Relaxed crystal structures

Y2O2(O2) (C2/m), relaxed in r2SCAN:
{"group": "C2/m", "cell": {"a": 6.723, "b": 3.744, "c": 6.187, "beta": 96.64}, "sites": [["Y", "4i", 0.1865, 0, 0.2293], ["O", "4i", 0.1475, 0, 0.8544], ["O", "4i", 0.4095, 0, 0.5577]]}

BaO2 (I4/mmm), relaxed in r2SCAN:
{"group": "I4/mmm", "cell": {"a": 3.811, "c": 6.861}, "sites": [["Ba", "2a", 0, 0, 0], ["O", "4e", 0, 0, 0.3917]]}
